Relaxed structures from a DFT study of HBr adsorbed on amorphous InGaZnO4 with 6.9 OH per nm²

They can include metastable forms and reference structures, such as a clean host or a free molecule. Learned potentials proposed many of the starting structures, and made any amorphous part.

A slab (BrGa12H15In12O55Zn12), relaxed in r2SCAN+rVV10 with the first 49 atoms held:
107
Lattice="10.829 0 0 0.3179 10.7511 0 0 0 29" pbc="T T F"
H 6.159 1.301 5.038
H 9.985 6.903 5
O 6.706 1.677 5.732
H 1.831 8.44 5.737
O 10.09 6.826 5.95
H 6.772 5.285 6.134
O 8.868 9.608 6.05
O 2.513 8.651 6.381
H 3.297 10.146 6.561
Zn 3.717 7.121 6.902
Zn 6.086 3.032 7.03
O 6.423 4.947 6.963
O 2.601 5.678 7.016
In 7.698 0.346 7.124
Zn 0.766 6.134 7.088
Ga 9.493 8.29 7.071
O 3.888 10.652 7.162
O 5.386 7.717 7.442
O 4.489 2.702 8.114
O 0.259 7.92 8.051
O 1.716 3.176 8.243
Zn 1.709 9.127 8.236
Ga 4.83 9.322 8.173
O 7.258 2.042 8.269
In 2.622 1.39 8.402
H 9.552 5.044 8.396
O 10.501 5.272 8.447
O 8.415 7.617 8.45
O 6.345 10.305 8.376
In 3.377 4.463 8.578
In 6.727 6.307 8.645
O 9.246 10.389 8.787
O 0.994 0.127 8.881
O 3.435 8.629 9.243
In 5.629 1.426 9.6
O 8.09 4.944 9.619
O 4.987 5.459 9.582
Ga 10.218 0.599 9.681
O 9.913 2.411 9.734
Zn 8.079 2.971 9.749
In 10.23 7.105 9.838
In 7.68 9.351 9.783
In 0.573 3.853 9.89
O 3.678 0.929 10.12
O 2.184 5.177 10.183
Zn 4.381 7.154 10.381
O 6.287 7.765 10.385
O 6.467 2.804 10.964
Zn 2.419 8.977 10.968
O 0.565 8.506 10.879
O 6.586 0.077 10.969
O 1.535 2.366 11.126
O 10.4 5.535 11.213
Zn 5.675 4.576 11.291
Ga 8.676 4.981 11.433
O 8.768 8.32 11.434
O 9.96 0.342 11.52
Ga 2.89 1.19 11.862
O 3.301 7.32 11.902
Ga 7.12 7.55 12.094
Ga 10.276 9.335 12.081
O 8.911 3.301 12.191
O 7.181 5.718 12.213
In 2.311 5.438 12.272
O 3.04 10.109 12.328
In 10.745 2.166 12.446
In 6.521 1.252 12.598
O 4.254 4.603 12.652
O 4.439 1.652 12.877
O 5.991 8.498 13.184
Zn 4.09 8.612 13.159
O 1.63 1.342 13.455
O 0.973 4.067 13.557
Ga 4.725 3.243 13.763
O 1.27 6.61 13.768
O 10.796 9.636 13.824
O 6.59 2.936 14.006
Ga 8.386 3.348 13.99
O 7.412 0.038 14.065
H 1.809 7.302 14.216
Zn 1.877 10.308 14.191
O 9.726 2.112 14.439
O 8.367 7.904 14.398
O 9.099 4.926 14.54
Ga 7.027 9.171 14.565
Zn 9.21 0.314 14.736
Ga 0.167 5.375 14.697
O 2.845 8.67 14.696
In 1.528 2.582 15.087
Zn 10.263 8.421 15.22
O 3.631 3.162 15.279
Ga 8.451 6.393 15.48
H 3.229 8.596 15.576
H 3.778 3.904 15.89
O 10.284 6.676 15.92
O 1.399 0.71 16.016
O 6.143 9.017 16.139
O 0.917 4.311 16.234
O 9.927 10.029 16.344
H 0.632 0.475 16.554
O 7.075 6.098 16.566
H 5.944 9.855 16.566
H 2.144 5.276 16.742
H 6.593 6.927 16.697
H 0.302 4.288 16.977
Br 3.419 5.986 17.021
H 9.265 9.946 17.036

A slab (BrGa12H15In12O55Zn12), relaxed in r2SCAN+rVV10 with the first 49 atoms held:
107
Lattice="10.829 0 0 0.3179 10.7511 0 0 0 29" pbc="T T F"
H 6.159 1.301 5.038
H 9.985 6.903 5
O 6.706 1.677 5.732
H 1.831 8.44 5.737
O 10.09 6.826 5.95
H 6.772 5.285 6.134
O 8.868 9.608 6.05
O 2.513 8.651 6.381
H 3.297 10.146 6.561
Zn 3.717 7.121 6.902
Zn 6.086 3.032 7.03
O 6.423 4.947 6.963
O 2.601 5.678 7.016
In 7.698 0.346 7.124
Zn 0.766 6.134 7.088
Ga 9.493 8.29 7.071
O 3.888 10.652 7.162
O 5.386 7.717 7.442
O 4.489 2.702 8.114
O 0.259 7.92 8.051
O 1.716 3.176 8.243
Zn 1.709 9.127 8.236
Ga 4.83 9.322 8.173
O 7.258 2.042 8.269
In 2.622 1.39 8.402
H 9.552 5.044 8.396
O 10.501 5.272 8.447
O 8.415 7.617 8.45
O 6.345 10.305 8.376
In 3.377 4.463 8.578
In 6.727 6.307 8.645
O 9.246 10.389 8.787
O 0.994 0.127 8.881
O 3.435 8.629 9.243
In 5.629 1.426 9.6
O 8.09 4.944 9.619
O 4.987 5.459 9.582
Ga 10.218 0.599 9.681
O 9.913 2.411 9.734
Zn 8.079 2.971 9.749
In 10.23 7.105 9.838
In 7.68 9.351 9.783
In 0.573 3.853 9.89
O 3.678 0.929 10.12
O 2.184 5.177 10.183
Zn 4.381 7.154 10.381
O 6.287 7.765 10.385
O 6.467 2.804 10.964
Zn 2.419 8.977 10.968
O 0.561 8.502 10.888
O 6.587 0.077 10.97
O 1.542 2.356 11.11
O 10.397 5.537 11.209
Zn 5.676 4.575 11.293
Ga 8.679 4.972 11.444
O 9.966 0.337 11.524
O 8.76 8.316 11.474
Ga 2.899 1.191 11.867
O 3.303 7.32 11.902
Ga 7.098 7.537 12.068
Ga 10.28 9.334 12.095
O 8.901 3.295 12.207
O 7.182 5.716 12.212
In 2.315 5.429 12.279
O 3.054 10.106 12.321
In 10.755 2.182 12.433
In 6.552 1.275 12.591
O 4.269 4.61 12.663
O 4.456 1.655 12.879
O 6.009 8.442 13.209
Zn 4.101 8.613 13.154
O 1.633 1.331 13.448
O 0.979 4.075 13.513
Ga 4.743 3.243 13.767
O 1.355 6.595 13.839
O 10.792 9.604 13.851
O 7.43 0.023 14.033
O 6.612 2.949 14.009
Ga 8.418 3.37 14.031
Zn 1.897 10.291 14.19
H 1.877 7.284 14.301
O 9.763 2.108 14.419
O 9.135 4.988 14.483
Ga 6.937 9.225 14.608
Zn 9.221 0.306 14.687
Ga 0.221 5.371 14.738
O 2.931 8.703 14.745
O 8.29 7.996 14.785
In 1.493 2.567 15.078
O 3.619 3.172 15.27
Zn 10.24 8.463 15.324
H 3.479 8.843 15.53
Ga 8.506 6.349 15.589
H 3.714 3.91 15.882
O 1.418 0.682 16.005
O 10.331 6.686 15.961
O 5.729 9.371 15.956
O 0.934 4.268 16.183
H 5.657 10.27 16.289
O 9.94 10.147 16.401
H 0.667 0.433 16.56
O 7.22 5.749 16.683
H 0.372 4.255 16.964
H 6.654 6.467 16.985
H 9.22 10.015 17.025
H 9.143 1.675 17.169
Br 8.411 2.889 17.364

A slab (BrGa12H15In12O55Zn12), relaxed in r2SCAN+rVV10 with the first 49 atoms held:
107
Lattice="10.829 0 0 0.3179 10.7511 0 0 0 29" pbc="T T F"
H 6.159 1.301 5.038
H 9.985 6.903 5
O 6.706 1.677 5.732
H 1.831 8.44 5.737
O 10.09 6.826 5.95
H 6.772 5.285 6.134
O 8.868 9.608 6.05
O 2.513 8.651 6.381
H 3.297 10.146 6.561
Zn 3.717 7.121 6.902
Zn 6.086 3.032 7.03
O 6.423 4.947 6.963
O 2.601 5.678 7.016
In 7.698 0.346 7.124
Zn 0.766 6.134 7.088
Ga 9.493 8.29 7.071
O 3.888 10.652 7.162
O 5.386 7.717 7.442
O 4.489 2.702 8.114
O 0.259 7.92 8.051
O 1.716 3.176 8.243
Zn 1.709 9.127 8.236
Ga 4.83 9.322 8.173
O 7.258 2.042 8.269
In 2.622 1.39 8.402
H 9.552 5.044 8.396
O 10.501 5.272 8.447
O 8.415 7.617 8.45
O 6.345 10.305 8.376
In 3.377 4.463 8.578
In 6.727 6.307 8.645
O 9.246 10.389 8.787
O 0.994 0.127 8.881
O 3.435 8.629 9.243
In 5.629 1.426 9.6
O 8.09 4.944 9.619
O 4.987 5.459 9.582
Ga 10.218 0.599 9.681
O 9.913 2.411 9.734
Zn 8.079 2.971 9.749
In 10.23 7.105 9.838
In 7.68 9.351 9.783
In 0.573 3.853 9.89
O 3.678 0.929 10.12
O 2.184 5.177 10.183
Zn 4.381 7.154 10.381
O 6.287 7.765 10.385
O 6.467 2.804 10.964
Zn 2.419 8.977 10.968
O 0.567 8.499 10.892
O 6.574 0.068 10.97
O 1.542 2.342 11.086
O 10.396 5.54 11.21
Zn 5.67 4.569 11.286
Ga 8.682 4.965 11.448
O 9.991 0.34 11.531
O 8.775 8.318 11.481
Ga 2.912 1.211 11.869
O 3.317 7.322 11.917
Ga 7.12 7.527 12.054
Ga 10.301 9.343 12.111
O 8.891 3.272 12.179
O 7.173 5.71 12.197
In 2.312 5.413 12.285
In 10.771 2.204 12.447
O 3.032 10.099 12.355
In 6.601 1.292 12.577
O 4.253 4.566 12.626
O 4.486 1.629 12.877
Zn 4.181 8.646 13.038
O 6.068 8.465 13.206
O 1.671 1.373 13.434
O 0.972 4.059 13.465
Ga 4.751 3.232 13.767
O 1.346 6.615 13.855
O 10.855 9.583 13.865
O 7.574 0.036 13.96
O 6.621 2.936 14.007
Ga 8.412 3.391 14.008
Zn 1.893 10.33 14.171
O 9.762 2.158 14.437
O 9.117 5.038 14.357
H 2.044 6.747 14.53
Ga 7.011 9.299 14.561
Ga 0.169 5.332 14.698
Zn 9.313 0.349 14.764
O 8.26 8.033 14.912
O 3.453 9.073 14.921
In 1.583 2.599 15.087
O 3.668 3.195 15.284
Zn 10.254 8.434 15.346
H 3.319 8.237 15.448
H 4.312 9.493 15.354
Ga 8.476 6.32 15.592
H 3.701 4.08 15.715
O 5.687 9.815 15.744
O 1.467 0.671 15.94
O 10.3 6.647 15.933
H 5.79 10.72 16.054
O 0.728 4.175 16.162
Br 3.559 6.259 16.249
O 10.077 10.113 16.386
H 0.75 0.429 16.541
O 7.218 5.5 16.54
H 6.372 5.961 16.586
H 1.269 4.672 16.791
H 9.464 10.091 17.125

A slab (BrGa12H15In12O55Zn12), relaxed in r2SCAN+rVV10 with the first 49 atoms held:
107
Lattice="10.829 0 0 0.3179 10.7511 0 0 0 29" pbc="T T F"
H 6.159 1.301 5.038
H 9.985 6.903 5
O 6.706 1.677 5.732
H 1.831 8.44 5.737
O 10.09 6.826 5.95
H 6.772 5.285 6.134
O 8.868 9.608 6.05
O 2.513 8.651 6.381
H 3.297 10.146 6.561
Zn 3.717 7.121 6.902
Zn 6.086 3.032 7.03
O 6.423 4.947 6.963
O 2.601 5.678 7.016
In 7.698 0.346 7.124
Zn 0.766 6.134 7.088
Ga 9.493 8.29 7.071
O 3.888 10.652 7.162
O 5.386 7.717 7.442
O 4.489 2.702 8.114
O 0.259 7.92 8.051
O 1.716 3.176 8.243
Zn 1.709 9.127 8.236
Ga 4.83 9.322 8.173
O 7.258 2.042 8.269
In 2.622 1.39 8.402
H 9.552 5.044 8.396
O 10.501 5.272 8.447
O 8.415 7.617 8.45
O 6.345 10.305 8.376
In 3.377 4.463 8.578
In 6.727 6.307 8.645
O 9.246 10.389 8.787
O 0.994 0.127 8.881
O 3.435 8.629 9.243
In 5.629 1.426 9.6
O 8.09 4.944 9.619
O 4.987 5.459 9.582
Ga 10.218 0.599 9.681
O 9.913 2.411 9.734
Zn 8.079 2.971 9.749
In 10.23 7.105 9.838
In 7.68 9.351 9.783
In 0.573 3.853 9.89
O 3.678 0.929 10.12
O 2.184 5.177 10.183
Zn 4.381 7.154 10.381
O 6.287 7.765 10.385
O 6.467 2.804 10.964
Zn 2.419 8.977 10.968
O 0.561 8.518 10.863
O 6.559 0.073 10.98
O 10.424 5.544 11.21
O 1.528 2.349 11.259
Zn 5.706 4.588 11.254
Ga 8.698 4.989 11.434
O 8.759 8.316 11.423
O 9.993 0.361 11.531
Ga 2.914 1.223 11.828
O 3.259 7.345 11.886
Ga 10.251 9.347 12.043
Ga 7.116 7.549 12.098
O 8.926 3.318 12.171
O 7.194 5.721 12.207
In 2.26 5.434 12.283
O 2.99 10.169 12.319
O 4.241 4.664 12.542
In 6.449 1.255 12.614
In 10.764 2.202 12.619
O 4.368 1.732 12.897
O 5.95 8.477 13.161
Zn 4.065 8.564 13.171
O 1.022 4.037 13.586
Ga 4.724 3.372 13.71
O 1.451 1.283 13.828
O 1.245 6.604 13.805
O 10.745 9.591 13.799
O 6.543 2.973 13.961
Ga 8.332 3.381 13.957
Zn 1.839 10.171 13.981
O 7.282 0.005 14.069
H 1.805 7.239 14.296
O 9.541 2.072 14.421
O 8.308 7.916 14.42
O 9.115 4.933 14.493
Zn 9.094 0.267 14.638
Ga 6.927 9.137 14.595
O 2.847 8.675 14.718
Ga 0.19 5.329 14.772
O 3.712 3.673 15.231
Zn 10.216 8.409 15.221
In 1.765 2.638 15.3
Ga 8.428 6.364 15.454
H 3.306 8.861 15.548
O 10.233 6.68 15.935
H 4.184 3.392 16.026
O 6.015 8.954 16.138
O 0.968 4.346 16.229
O 9.944 10.097 16.298
O 7 5.965 16.438
H 5.642 9.779 16.469
H 6.485 6.763 16.621
Br 3.38 0.852 16.651
H 10.611 0.864 16.66
O 0.387 1.591 16.928
H 0.416 4.255 17.011
H 9.301 10.03 17.011
H 1.088 1.137 17.425

A slab (BrGa12H15In12O55Zn12), relaxed in r2SCAN+rVV10 with the first 49 atoms held:
107
Lattice="10.829 0 0 0.3179 10.7511 0 0 0 29" pbc="T T F"
H 6.159 1.301 5.038
H 9.985 6.903 5
O 6.706 1.677 5.732
H 1.831 8.44 5.737
O 10.09 6.826 5.95
H 6.772 5.285 6.134
O 8.868 9.608 6.05
O 2.513 8.651 6.381
H 3.297 10.146 6.561
Zn 3.717 7.121 6.902
Zn 6.086 3.032 7.03
O 6.423 4.947 6.963
O 2.601 5.678 7.016
In 7.698 0.346 7.124
Zn 0.766 6.134 7.088
Ga 9.493 8.29 7.071
O 3.888 10.652 7.162
O 5.386 7.717 7.442
O 4.489 2.702 8.114
O 0.259 7.92 8.051
O 1.716 3.176 8.243
Zn 1.709 9.127 8.236
Ga 4.83 9.322 8.173
O 7.258 2.042 8.269
In 2.622 1.39 8.402
H 9.552 5.044 8.396
O 10.501 5.272 8.447
O 8.415 7.617 8.45
O 6.345 10.305 8.376
In 3.377 4.463 8.578
In 6.727 6.307 8.645
O 9.246 10.389 8.787
O 0.994 0.127 8.881
O 3.435 8.629 9.243
In 5.629 1.426 9.6
O 8.09 4.944 9.619
O 4.987 5.459 9.582
Ga 10.218 0.599 9.681
O 9.913 2.411 9.734
Zn 8.079 2.971 9.749
In 10.23 7.105 9.838
In 7.68 9.351 9.783
In 0.573 3.853 9.89
O 3.678 0.929 10.12
O 2.184 5.177 10.183
Zn 4.381 7.154 10.381
O 6.287 7.765 10.385
O 6.467 2.804 10.964
Zn 2.419 8.977 10.968
O 0.553 8.519 10.878
O 6.566 0.065 10.974
O 1.547 2.369 11.136
O 10.405 5.539 11.201
Zn 5.663 4.556 11.276
Ga 8.685 4.983 11.426
O 9.967 0.338 11.527
O 8.755 8.313 11.473
Ga 2.906 1.194 11.886
O 3.293 7.313 11.898
Ga 7.098 7.541 12.051
Ga 10.273 9.334 12.102
O 8.939 3.329 12.211
O 7.194 5.717 12.215
In 2.307 5.424 12.275
O 3.075 10.105 12.315
In 10.759 2.164 12.455
In 6.503 1.223 12.618
O 4.295 4.651 12.678
O 4.441 1.723 12.905
O 5.982 8.364 13.224
Zn 4.071 8.603 13.178
O 1.611 1.285 13.464
O 0.973 4.037 13.536
O 1.191 6.58 13.717
Ga 4.814 3.316 13.818
O 10.714 9.548 13.875
O 6.653 2.859 14.013
Ga 8.428 3.371 14.009
O 7.745 10.672 14.008
H 5.783 5.894 14.172
H 1.701 7.26 14.206
Zn 1.823 10.251 14.226
O 9.72 2.095 14.438
O 9.072 5.007 14.608
Ga 6.891 9.17 14.628
Zn 9.184 0.303 14.739
Ga 0.166 5.318 14.724
O 2.836 8.641 14.709
O 8.166 7.829 14.873
O 6.059 5.532 15.025
In 1.555 2.542 15.088
O 3.641 3.222 15.288
Zn 10.023 8.391 15.319
Ga 7.746 6.11 15.405
H 3.339 8.734 15.529
H 3.766 3.958 15.899
O 5.607 9.41 15.878
O 1.412 0.655 16.012
O 10.777 6.772 15.995
O 0.789 4.16 16.191
H 5.579 10.309 16.218
O 9.84 10.048 16.387
H 0.674 0.443 16.598
H 10.304 6.5 16.796
H 0.168 4.035 16.917
H 9.173 10.039 17.078
Br 8.115 5.807 17.707

A slab (BrGa12H15In12O55Zn12), relaxed in r2SCAN+rVV10 with the first 49 atoms held:
107
Lattice="10.829 0 0 0.3179 10.7511 0 0 0 29" pbc="T T F"
H 6.159 1.301 5.038
H 9.985 6.903 5
O 6.706 1.677 5.732
H 1.831 8.44 5.737
O 10.09 6.826 5.95
H 6.772 5.285 6.134
O 8.868 9.608 6.05
O 2.513 8.651 6.381
H 3.297 10.146 6.561
Zn 3.717 7.121 6.902
Zn 6.086 3.032 7.03
O 6.423 4.947 6.963
O 2.601 5.678 7.016
In 7.698 0.346 7.124
Zn 0.766 6.134 7.088
Ga 9.493 8.29 7.071
O 3.888 10.652 7.162
O 5.386 7.717 7.442
O 4.489 2.702 8.114
O 0.259 7.92 8.051
O 1.716 3.176 8.243
Zn 1.709 9.127 8.236
Ga 4.83 9.322 8.173
O 7.258 2.042 8.269
In 2.622 1.39 8.402
H 9.552 5.044 8.396
O 10.501 5.272 8.447
O 8.415 7.617 8.45
O 6.345 10.305 8.376
In 3.377 4.463 8.578
In 6.727 6.307 8.645
O 9.246 10.389 8.787
O 0.994 0.127 8.881
O 3.435 8.629 9.243
In 5.629 1.426 9.6
O 8.09 4.944 9.619
O 4.987 5.459 9.582
Ga 10.218 0.599 9.681
O 9.913 2.411 9.734
Zn 8.079 2.971 9.749
In 10.23 7.105 9.838
In 7.68 9.351 9.783
In 0.573 3.853 9.89
O 3.678 0.929 10.12
O 2.184 5.177 10.183
Zn 4.381 7.154 10.381
O 6.287 7.765 10.385
O 6.467 2.804 10.964
Zn 2.419 8.977 10.968
O 0.549 8.518 10.832
O 6.587 0.104 10.986
O 10.387 5.444 11.179
O 1.542 2.288 11.315
Zn 5.671 4.577 11.284
O 9.968 0.337 11.513
O 8.749 8.289 11.46
Ga 8.681 4.924 11.573
Ga 2.971 1.178 11.788
O 3.315 7.395 11.895
Ga 7.071 7.565 12.065
Ga 10.27 9.328 12.097
O 7.129 5.725 12.211
In 2.295 5.439 12.252
O 2.835 10.226 12.357
In 10.651 2.253 12.486
O 8.742 3.205 12.457
In 6.659 1.409 12.583
O 4.202 4.626 12.566
O 4.422 1.661 12.833
O 6.012 8.574 13.166
Zn 4.074 8.673 13.195
O 0.948 3.957 13.501
Ga 4.546 3.262 13.722
O 1.407 6.532 13.788
O 10.867 9.257 13.785
O 6.376 3.082 13.943
O 7.636 0.178 13.955
O 9.201 5.293 13.954
Zn 1.704 10.258 14.074
O 0.142 1.247 14.245
Ga 8.026 3.819 14.228
H 1.862 7.295 14.221
Ga 6.932 9.494 14.512
Ga 0.208 5.386 14.624
O 2.85 8.601 14.687
Zn 9.233 0.717 14.976
O 2.58 0.774 14.982
O 8.127 8.189 14.955
H 3.515 0.574 15.121
O 3.515 3.457 15.251
Ga 8.52 6.471 15.258
In 1.466 2.507 15.365
O 8.889 2.671 15.419
Zn 10.152 8.591 15.436
H 3.316 4.379 15.455
H 3.315 8.807 15.506
O 5.514 9.968 15.556
O 7.368 5.11 15.754
O 10.238 6.706 15.871
H 6.441 5.261 15.955
O 1.021 4.484 16.076
H 8.667 2.855 16.337
O 9.789 10.198 16.418
H 5.772 10.429 16.359
H 0.612 4.572 16.944
H 10.45 10.566 17.024
Br 0.707 1.722 17.741
